Relaxed structures from a DFT study of these cases:
- the reaction O-H* + MoCl5 → O-MoCl4* + HCl on amorphous HfO2 with 6.7 OH per nm²
- the reaction MoCl5 → MoCl4* + Cl* on amorphous HfO2 with 6.7 OH per nm²
- MoCl5 adsorbed on amorphous HfO2 with 6.7 OH per nm²

They can include metastable forms and reference structures, such as a clean host or a free molecule. Learned potentials proposed many of the starting structures, and made any amorphous part.

A slab (Cl4H13Hf28MoO63, net moment 1 μB), relaxed in r2SCAN+rVV10 with the first 49 atoms held:
109
Lattice="11.0452 0 0 -0.3012 10.8186 0 0 0 32.5" pbc="T T F"
H 3.936 6.808 6
O 4.146 7.474 6.655
H 0.503 1.544 7.021
H 2.618 3.776 7.006
O 1.034 0.885 7.479
O 1.971 3.436 7.627
H 6.892 8.544 7.691
O 1.544 9.102 7.87
O 9.528 8.735 8.066
Hf 3.057 7.979 8.209
H 4.377 10.627 8.22
O 2.018 6.307 8.3
O 4.565 9.685 8.312
O 6.901 8.256 8.61
Hf -0.088 9.996 8.558
O 10.165 4.413 8.75
Hf 2.333 1.742 8.914
O 4.261 1.958 8.916
Hf 1.026 4.792 8.981
H 6.879 6.044 8.958
O 9.872 0.572 9.287
O 6.962 5.309 9.578
O 7.57 2.533 9.751
Hf 8.725 8.243 9.782
O 1.72 0.124 9.932
Hf 5.617 9.168 10.042
O 1.548 3.061 10.13
Hf 8.717 4.309 10.109
O 3.958 7.954 10.117
Hf 5.618 2.347 10.356
O 9.403 6.454 10.39
O 10.53 9.066 10.431
O 5.564 0.263 10.567
Hf 8.797 1.012 10.78
O 7.66 9.826 10.836
O 0.983 5.385 10.872
O 5.046 4.194 10.951
O 6.887 7.56 10.973
O 9.74 2.813 11.216
Hf 6.206 5.764 11.69
O 1.466 8.172 11.661
Hf 0.732 10.249 11.7
Hf -0.152 6.857 11.828
Hf 0.517 3.438 11.92
O 7.726 4.499 11.956
O 4.279 2.08 12.061
O 6.846 1.814 12.203
Hf 3.387 7.977 12.179
O 5.192 9.052 12.168
O 9.95 0.172 12.264
O 0.977 1.477 12.335
O 4.178 6.119 12.329
Hf 5.167 0.306 12.645
O 10.289 5.038 12.579
O 2.798 10.182 12.554
Hf 4.017 4.002 12.757
O 9.4 8.118 12.802
Hf 7.379 8.677 12.771
O 2.082 3.87 13.16
O 6.793 6.842 13.488
O 6.694 10.443 13.518
Hf 7.475 3.122 13.602
O 5.77 4.256 13.582
O 0.45 9.916 13.728
O 0.409 6.864 13.888
Hf 10.774 1.063 13.983
O -0.087 3.15 14.204
O 3.02 8.125 14.244
O 8.844 1.726 14.293
O 4.425 0.183 14.534
Hf 10.233 5.15 14.561
O 8.277 4.711 14.781
H 5.759 4.903 14.829
Hf 10.157 8.615 14.752
Hf 2.254 10.101 14.76
O 7.897 8.73 14.919
O 6.505 1.872 15.01
O 3.194 5.229 14.974
O 1.556 1.235 15.065
Hf 7.895 0.143 15.178
Hf 1.837 3.322 15.152
O 3.881 2.905 15.272
Hf 7.464 6.626 15.415
Hf 1.912 6.822 15.36
O 9.605 10.519 15.38
O 9.496 6.843 15.534
O 0.751 5.041 15.8
O 5.835 5.338 15.766
O 0.984 8.629 15.848
Hf 4.91 1.381 16.091
Hf 4.158 4.72 16.714
O 3.128 10.718 16.694
O 6.602 0.156 16.822
O 6.214 7.62 16.908
O 2.962 6.475 17.142
O 2.389 3.586 17.227
O 5.138 2.94 17.549
H 2.648 10.611 17.52
H 6.371 10.349 17.563
H 1.716 4.097 17.692
Cl 8.089 5.833 17.947
H 3.123 7.02 17.926
H 5.977 3.054 18.008
O 5.015 5.619 18.462
Mo 6.203 7.369 18.637
Cl 7.567 9.206 19.123
H 5.336 5.035 19.159
Cl 4.29 8.553 19.232
Cl 6.661 6.434 20.736

A slab (Cl5H14Hf28MoO63, net moment 1 μB), relaxed in r2SCAN+rVV10 with the first 49 atoms held:
111
Lattice="11.0452 0 0 -0.3012 10.8186 0 0 0 32.5" pbc="T T F"
H 3.936 6.808 6
O 4.146 7.474 6.655
H 0.503 1.544 7.021
H 2.618 3.776 7.006
O 1.034 0.885 7.479
O 1.971 3.436 7.627
H 6.892 8.544 7.691
O 1.544 9.102 7.87
O 9.528 8.735 8.066
Hf 3.057 7.979 8.209
H 4.377 10.627 8.22
O 2.018 6.307 8.3
O 4.565 9.685 8.312
O 6.901 8.256 8.61
Hf -0.088 9.996 8.558
O 10.165 4.413 8.75
Hf 2.333 1.742 8.914
O 4.261 1.958 8.916
Hf 1.026 4.792 8.981
H 6.879 6.044 8.958
O 9.872 0.572 9.287
O 6.962 5.309 9.578
O 7.57 2.533 9.751
Hf 8.725 8.243 9.782
O 1.72 0.124 9.932
Hf 5.617 9.168 10.042
O 1.548 3.061 10.13
Hf 8.717 4.309 10.109
O 3.958 7.954 10.117
Hf 5.618 2.347 10.356
O 9.403 6.454 10.39
O 10.53 9.066 10.431
O 5.564 0.263 10.567
Hf 8.797 1.012 10.78
O 7.66 9.826 10.836
O 0.983 5.385 10.872
O 5.046 4.194 10.951
O 6.887 7.56 10.973
O 9.74 2.813 11.216
Hf 6.206 5.764 11.69
O 1.466 8.172 11.661
Hf 0.732 10.249 11.7
Hf -0.152 6.857 11.828
Hf 0.517 3.438 11.92
O 7.726 4.499 11.956
O 4.279 2.08 12.061
O 6.846 1.814 12.203
Hf 3.387 7.977 12.179
O 5.192 9.052 12.168
O 9.99 0.178 12.233
O 1.012 1.5 12.355
O 4.197 6.149 12.378
O 10.278 5.054 12.601
O 2.806 10.183 12.573
Hf 5.179 0.309 12.663
Hf 7.388 8.702 12.75
Hf 4.04 3.955 12.81
O 9.412 8.123 12.816
O 2.049 4.064 13.149
O 6.819 6.856 13.419
O 6.72 10.442 13.536
Hf 7.398 3.165 13.6
O 5.783 4.34 13.62
O 0.454 9.919 13.728
O 0.402 6.857 13.917
Hf 10.761 1.077 13.973
O 8.825 1.767 14.247
O -0.073 3.164 14.18
O 3.005 8.114 14.273
O 4.449 0.178 14.561
Hf 10.259 5.134 14.585
O 3.801 2.805 14.654
Hf 2.261 10.109 14.748
O 8.272 4.74 14.819
Hf 10.155 8.618 14.762
H 5.025 6.549 14.916
O 7.901 8.662 14.93
O 1.511 1.268 15.088
O 6.469 1.797 15.062
Hf 1.861 3.34 15.068
O 3.218 5.304 15.136
Hf 7.901 0.221 15.211
Hf 7.525 6.636 15.299
O 9.587 10.514 15.302
Hf 1.854 6.851 15.395
O 9.552 6.829 15.624
O 0.785 4.991 15.831
O 5.478 6.468 15.774
O 0.964 8.655 15.87
Hf 4.687 1.646 15.967
O 3.049 10.811 16.626
O 5.589 3.594 16.715
Hf 4.261 5.118 16.834
O 6.24 10.392 16.785
O 2.973 3.287 17.02
H 6.501 3.481 17.005
O 2.771 6.61 17.301
H 2.543 10.815 17.444
Cl 8.454 1.507 17.532
O 7.473 6.291 17.468
H 2.554 3.054 17.855
H 6.605 6.108 17.97
H 8.007 6.903 18.002
H 2.759 7.227 18.036
O 5.174 5.782 18.508
Cl 8.484 9.068 18.459
Mo 6.642 10.523 18.501
Cl 5.1 1.375 18.623
H 5.016 6.585 19.015
Cl 5.223 8.927 19.398
Cl 7.607 0.625 20.503
